Relaxed structures: P41212 SiO2(100) on Fd-3m Ge(110)

2 cells of SiO2(100) on 3 of Ge(110), with [001] along [1-1-2]; the film is strained by +1.1% and −1.1% in the plane and −0.1% along its normal. The learned potential PET-MAD placed the film on the substrate, for up to three pairs of terminations. DFT then relaxed up to 6 Å on each side of the interface, with the rest of the substrate held and the rest of the film rigid, and the same atoms of each slab alone.

The strained slab of P41212 SiO2(100) alone (64 O and 32 Si atoms), relaxed in r2SCAN+rVV10:
96
Lattice="4.0008 5.658 0 -8.0016 5.658 0 0 0 32" pbc="T T F"
O 0.551 6.845 6.818
O -3.467 9.696 6.818
O -2.243 3.678 7.311
O -6.229 6.513 7.312
O -0.781 1.623 7.388
O -4.791 4.447 7.377
Si -2.407 1.997 7.577
Si 0.717 1.967 7.573
Si -6.414 4.834 7.574
Si -3.295 4.794 7.572
O 1.189 3.388 8.048
O -2.819 6.215 8.046
O -2.574 2.009 9.235
O -6.567 4.834 9.234
Si 1.341 4.001 9.566
Si -2.663 6.827 9.564
O 0.333 5.226 9.77
O -3.668 8.055 9.769
O 2.836 4.504 9.858
O -1.169 7.332 9.856
Si 0.353 6.817 10.08
Si -3.644 9.647 10.078
O 0.893 2.736 10.481
O -3.108 5.563 10.481
O 0.744 7.037 11.636
O -3.256 9.866 11.635
Si 0.781 2.222 12.015
Si -3.219 5.051 12.015
O -2.226 3.796 12.212
O -6.227 6.625 12.212
O -0.708 1.701 12.354
O -4.709 4.53 12.354
Si -2.223 2.218 12.548
Si -6.224 5.047 12.548
O 1.233 3.448 12.961
O -2.768 6.277 12.961
O -2.678 1.967 14.074
O -6.679 4.796 14.074
Si 1.315 3.958 14.488
Si -2.686 6.787 14.488
O 0.321 5.212 14.686
O -3.68 8.041 14.686
O 2.804 4.48 14.827
O -1.197 7.309 14.827
Si 0.318 6.792 15.022
Si -3.683 9.621 15.022
O 0.863 2.732 15.434
O -3.138 5.561 15.434
O 0.773 7.041 16.548
O -3.228 9.87 16.548
Si 0.781 2.222 16.961
Si -3.219 5.051 16.961
O -2.226 3.796 17.158
O -6.227 6.625 17.158
O -0.708 1.701 17.3
O -4.709 4.53 17.3
Si -2.223 2.218 17.494
Si -6.224 5.047 17.494
O 1.233 3.448 17.908
O -2.768 6.277 17.908
O -2.678 1.967 19.02
O -6.679 4.796 19.02
Si 1.315 3.958 19.434
Si -2.686 6.787 19.434
O 0.321 5.212 19.633
O -3.68 8.041 19.633
O 2.804 4.48 19.773
O -1.197 7.309 19.773
Si 0.318 6.792 19.968
Si -3.683 9.621 19.968
O 0.863 2.732 20.381
O -3.138 5.561 20.381
O 0.762 7.061 21.508
O -3.239 9.89 21.508
Si 0.791 2.261 21.922
Si -3.21 5.09 21.922
O -2.216 3.826 22.127
O -6.217 6.655 22.127
O -0.702 1.705 22.23
O -4.703 4.534 22.23
Si -2.194 2.252 22.416
Si -6.195 5.08 22.416
O 1.227 3.525 22.811
O -2.774 6.354 22.811
O 1.266 7.584 23.938
O -2.735 10.413 23.938
Si 0.068 6.665 24.382
Si -3.933 9.494 24.382
Si 1.153 3.737 24.459
Si -2.848 6.566 24.459
O 0.231 5.138 24.607
O -3.769 7.967 24.607
O 2.683 4.477 24.698
O -1.318 7.306 24.698
O 0.749 2.526 25.285
O -3.252 5.355 25.285

The interface (66 Ge, 6 H, 64 O and 32 Si atoms), relaxed in r2SCAN+rVV10:
168
Lattice="4.0008 5.658 0 -8.0016 5.658 0 0 0 56" pbc="T T F"
H 0.011 1.942 6.626
H -6 5.136 6.622
H -1.999 5.136 6.622
H 2.002 5.136 6.622
H -3.99 7.6 6.626
H 0.011 7.6 6.626
Ge -3.997 2.852 7.868
Ge 0.004 2.852 7.868
Ge -1.997 4.229 7.868
Ge 2.004 4.229 7.868
Ge -3.997 8.509 7.868
Ge -1.997 9.887 7.868
Ge 0.004 1.418 9.839
Ge -5.998 5.659 9.839
Ge -1.997 5.659 9.839
Ge 2.004 5.659 9.839
Ge -3.997 7.076 9.839
Ge 0.004 7.076 9.839
Ge -3.999 2.829 11.842
Ge 0.002 2.829 11.842
Ge -5.999 4.246 11.841
Ge -1.998 4.246 11.841
Ge 2.003 4.246 11.841
Ge -3.999 8.487 11.842
Ge 0 1.415 13.842
Ge -6.001 5.658 13.842
Ge -2 5.658 13.842
Ge 2 5.658 13.842
Ge -4.001 7.072 13.842
Ge 0 7.072 13.842
Ge -4.001 2.829 15.842
Ge 0 2.829 15.842
Ge -6.001 4.244 15.842
Ge -2 4.244 15.842
Ge 2 4.244 15.842
Ge -4.001 8.487 15.842
Ge 0 1.415 17.843
Ge -6.001 5.658 17.843
Ge -2 5.658 17.843
Ge 2 5.658 17.843
Ge -4.001 7.072 17.843
Ge 0 7.072 17.843
Ge -4.001 2.829 19.843
Ge 0 2.829 19.843
Ge -6.001 4.244 19.843
Ge -2 4.244 19.843
Ge 2 4.244 19.843
Ge -4.001 8.487 19.843
Ge 0 1.415 21.844
Ge -6.001 5.658 21.844
Ge -2 5.658 21.844
Ge 2 5.658 21.844
Ge -4.001 7.072 21.844
Ge 0 7.072 21.844
Ge 1.988 4.209 23.784
Ge -5.982 4.286 23.849
Ge -3.962 8.52 23.76
Ge -0.018 2.79 23.923
Ge -2.006 4.254 23.943
Ge -0.021 8.486 23.852
Ge 1.967 5.646 25.724
Ge -3.966 7.157 25.745
Ge -5.907 5.678 25.864
Ge -0.049 7.029 25.858
Ge 0.013 1.329 25.96
Ge -2.046 5.595 26.054
Ge -4.181 3.131 27.539
Ge -3.82 8.847 27.509
Ge 1.843 4.156 27.612
Ge 0.041 2.546 28.147
Ge -2.045 4.028 28.221
Ge -5.95 4.709 28.168
O 1.35 5.519 28.747
O -3.463 7.487 28.669
Si 0.73 5.429 30.22
Si -3.74 7.568 30.236
Si 1.1 2.384 30.437
O -0.811 5.933 30.4
Si -2.203 5.075 30.45
O -5.289 7.943 30.475
O 0.733 3.915 30.806
O -3.418 6.09 30.811
O -2.764 8.684 30.913
O 1.667 6.379 31.122
O 0.593 1.46 31.663
O -2.281 4.029 31.694
Si -2.151 9.032 32.37
O -0.593 8.583 32.472
O -6.2 4.969 32.668
Si 1.877 6.23 32.706
Si -3.079 3.324 32.919
Si -7.298 6.119 32.932
O 3.239 5.444 33.061
O -2.165 2.053 33.327
O 0.661 5.381 33.323
O -3.137 8.242 33.38
O -3.19 4.129 34.31
O -7.03 6.858 34.34
Si 0.289 5.208 34.868
Si -3.712 8.037 34.868
O -1.225 5.727 35.065
O -5.226 8.556 35.065
O 0.294 3.631 35.207
O -3.706 6.46 35.207
Si 1.287 2.374 35.401
Si -2.714 5.203 35.401
O 1.295 6.043 35.815
O -2.706 8.872 35.815
O 1.202 1.862 36.927
O -2.799 4.691 36.927
Si 1.748 6.29 37.341
Si -2.253 9.119 37.341
O 3.262 5.771 37.54
O -0.739 8.6 37.54
O -2.257 2.21 37.68
O -6.258 5.039 37.68
Si -3.25 3.465 37.875
Si -7.25 6.294 37.875
O 0.743 5.455 38.288
O -3.258 8.284 38.288
O -3.167 3.978 39.401
O -7.167 6.807 39.401
Si 0.289 5.208 39.814
Si -3.712 8.037 39.814
O -1.225 5.727 40.011
O -5.226 8.556 40.011
O 0.294 3.631 40.153
O -3.706 6.46 40.153
Si 1.287 2.374 40.348
Si -2.714 5.203 40.348
O 1.295 6.043 40.761
O -2.706 8.872 40.761
O 1.202 1.862 41.873
O -2.799 4.691 41.873
Si 1.748 6.29 42.288
Si -2.253 9.119 42.288
O 3.262 5.771 42.486
O -0.739 8.6 42.486
O -2.257 2.21 42.626
O -6.258 5.039 42.626
Si -3.25 3.465 42.821
Si -7.25 6.294 42.821
O 0.743 5.455 43.234
O -3.258 8.284 43.234
O 0.784 1.135 44.361
O -3.217 3.963 44.361
Si 0.163 5.176 44.699
Si -3.838 8.005 44.699
O -1.321 5.768 44.799
O -5.322 8.597 44.799
O 0.177 3.609 45.052
O -3.824 6.438 45.052
Si 1.232 2.393 45.279
Si -2.769 5.222 45.279
O 1.084 5.988 45.784
O -2.917 8.817 45.784
O 1.277 1.966 46.811
O -2.724 4.795 46.811
Si 2.094 6.614 46.802
Si -1.906 9.443 46.802
O 3.407 5.823 47.071
O -0.594 8.652 47.071
O -2.145 2.352 47.412
O -6.146 5.181 47.412
Si -3.181 3.615 47.873
Si -7.182 6.444 47.873
O 0.647 1.064 49.348
O -3.353 3.893 49.348

The strained slab of P41212 SiO2(100) alone (64 O and 32 Si atoms), relaxed in r2SCAN+rVV10:
96
Lattice="4.0008 5.658 0 -8.0016 5.658 0 0 0 34.56" pbc="T T F"
O 0.577 5.547 6.856
O -2.704 5.999 8.13
Si 0.721 5.152 8.308
O 1.738 3.765 8.617
O -0.596 4.6 9.18
Si -3.102 7.159 9.205
O -4.734 7.28 9.181
Si -2.089 5.07 9.378
O 1.43 6.199 9.385
Si -6.045 8.105 9.364
O -2.535 8.672 9.352
O -2.991 3.869 9.96
O 0.931 1.782 10.35
O -2.446 6.302 10.453
Si 1.793 6.181 10.927
Si -2.18 9.074 10.901
O -6.164 5.037 11.067
O 3.282 5.56 11.163
Si -3.253 3.22 11.414
Si -7.263 6.173 11.399
O -0.8 8.428 11.393
O -2.216 2 11.577
O 0.75 5.288 11.774
O -3.379 8.449 11.791
O -3.096 4.079 12.764
O -7.092 6.776 12.875
Si 0.298 5.195 13.312
Si -3.703 8.024 13.312
O -1.216 5.713 13.509
O -5.217 8.542 13.509
O 0.303 3.617 13.651
O -3.698 6.446 13.651
Si 1.296 2.361 13.845
Si -2.705 5.189 13.845
O 1.303 6.029 14.259
O -2.698 8.858 14.259
O 1.21 1.848 15.371
O -2.79 4.677 15.371
Si 1.757 6.276 15.785
Si -2.244 9.105 15.785
O 3.271 5.757 15.984
O -0.73 8.586 15.984
O -2.248 2.196 16.124
O -6.249 5.025 16.124
Si -3.241 3.452 16.319
Si -7.242 6.281 16.319
O 0.751 5.441 16.732
O -3.249 8.27 16.732
O -3.158 3.964 17.845
O -7.159 6.793 17.845
Si 0.298 5.195 18.258
Si -3.703 8.024 18.258
O -1.216 5.713 18.455
O -5.217 8.542 18.455
O 0.303 3.617 18.597
O -3.698 6.446 18.597
Si 1.296 2.361 18.792
Si -2.705 5.189 18.792
O 1.303 6.029 19.205
O -2.698 8.858 19.205
O 1.21 1.848 20.317
O -2.79 4.677 20.317
Si 1.757 6.276 20.732
Si -2.244 9.105 20.732
O 3.271 5.757 20.93
O -0.73 8.586 20.93
O -2.248 2.196 21.07
O -6.249 5.025 21.07
Si -3.241 3.452 21.265
Si -7.242 6.281 21.265
O 0.751 5.441 21.678
O -3.249 8.27 21.678
O 0.793 1.121 22.805
O -3.208 3.95 22.805
Si 0.172 5.162 23.143
Si -3.829 7.991 23.143
O -1.312 5.755 23.243
O -5.313 8.584 23.243
O 0.185 3.596 23.496
O -3.816 6.425 23.496
Si 1.241 2.38 23.723
Si -2.76 5.209 23.723
O 1.093 5.974 24.228
O -2.908 8.803 24.228
Si 2.103 6.6 25.246
Si -1.898 9.429 25.246
O 1.285 1.953 25.255
O -2.716 4.782 25.255
O 3.416 5.81 25.515
O -0.585 8.639 25.515
O -2.136 2.338 25.856
O -6.137 5.167 25.856
Si -3.172 3.602 26.317
Si -7.173 6.431 26.317
O 0.656 1.05 27.792
O -3.345 3.879 27.792
